Relaxed structures: Fm-3m LiI(110) on P-4m2 InGaAs2(100) [zincblende (110)]

1 cell of LiI(110) on 1 of InGaAs2(100), with [1-10] along [010]; the film is strained by −0.7% and −2.2% in the plane and +0.9% along its normal. The learned potential PET-MAD placed the film on the substrate, for up to three pairs of terminations. DFT then relaxed up to 6 Å on each side of the interface, with the rest of the substrate held and the rest of the film rigid, and the same atoms of each slab alone.

The interface (12 As, 6 Ga, 9 I, 6 In and 9 Li atoms), relaxed in r2SCAN+rVV10:
42
Lattice="4.1287 0 0 0 5.929 0 0 0 56" pbc="T T F"
As 4.125 1.472 6.881
Ga 2.061 2.571 7.65
In 0.001 0.029 9.116
As 2.063 4.346 9.31
As 0.002 1.565 11.287
Ga 2.066 2.944 11.352
In 0 0 13.388
As 2.064 4.327 13.388
As 0 1.602 15.452
Ga 2.064 2.965 15.452
In 0 0 17.516
As 2.064 4.327 17.516
As 0 1.602 19.581
Ga 2.064 2.965 19.581
In 0 0 21.645
As 2.064 4.327 21.645
As 0 1.602 23.709
Ga 2.064 2.965 23.709
As 2.068 4.315 25.782
In 0.004 5.919 25.756
As 0.005 1.628 27.81
Ga 2.069 2.992 27.889
In 0.01 5.696 29.587
As 2.075 4.156 30.038
Li 0.078 3.901 32.164
I 0.038 1.104 32.263
Li 2.11 1.015 34.285
I 2.121 4.016 34.289
I 0.056 1.054 36.412
Li 0.058 4.023 36.396
Li 2.122 1.053 38.526
I 2.122 4.018 38.526
I 0.058 1.053 40.656
Li 0.058 4.018 40.656
Li 2.122 1.053 42.786
I 2.122 4.018 42.786
Li 0.059 4.019 44.804
I 0.056 1.047 44.891
I 2.124 4.021 46.943
Li 2.13 1.061 47.222
Li 0.059 4.027 48.766
I 0.064 1.054 49.184

The strained slab of Fm-3m LiI(110) alone (9 I and 9 Li atoms), relaxed in r2SCAN+rVV10:
18
Lattice="4.1287 0 0 0 5.929 0 0 0 30.24" pbc="T T F"
I 0.062 1.057 6.592
Li 0.059 4.025 7.01
Li 2.127 1.063 8.555
I 2.125 4.024 8.833
I 0.061 1.055 10.885
Li 0.062 4.025 10.969
Li 2.127 1.057 12.99
I 2.127 4.022 12.99
I 0.062 1.057 15.12
Li 0.062 4.022 15.12
Li 2.127 1.057 17.25
I 2.127 4.022 17.25
Li 0.064 4.024 19.267
I 0.061 1.051 19.355
I 2.129 4.025 21.407
Li 2.135 1.066 21.686
Li 0.064 4.031 23.23
I 0.069 1.059 23.648

The interface (12 As, 6 Ga, 9 I, 6 In and 9 Li atoms), relaxed in r2SCAN+rVV10:
42
Lattice="4.1287 0 0 0 5.929 0 0 0 56" pbc="T T F"
As 2.058 4.101 6.995
In 4.123 5.509 7.633
As 0 1.605 9.242
Ga 2.066 2.978 9.195
As 2.065 4.307 11.31
In 0.001 5.923 11.333
As 0 1.602 13.383
Ga 2.064 2.965 13.383
In 0 0 15.447
As 2.064 4.327 15.447
As 0 1.602 17.511
Ga 2.064 2.965 17.511
In 0 0 19.576
As 2.064 4.327 19.576
As 0 1.602 21.64
Ga 2.064 2.965 21.64
In 0 0 23.704
As 2.064 4.327 23.704
Ga 2.065 2.942 25.731
As 0 1.575 25.805
As 2.063 4.367 27.747
In 4.128 0.029 27.947
Ga 2.06 2.771 29.566
As 4.124 1.491 30.118
I 2.053 4.302 32.019
Li 2.036 1.205 32.159
Li 4.113 4.188 34.089
I 4.11 1.261 34.213
Li 2.045 1.262 36.305
I 2.049 4.226 36.268
I 4.112 1.262 38.406
Li 4.112 4.226 38.406
Li 2.048 1.262 40.536
I 2.048 4.226 40.536
I 4.112 1.262 42.666
Li 4.112 4.226 42.666
Li 2.049 1.264 44.683
I 2.047 4.22 44.77
I 4.115 1.265 46.822
Li 4.121 4.234 47.102
Li 2.049 1.271 48.646
I 2.054 4.228 49.064
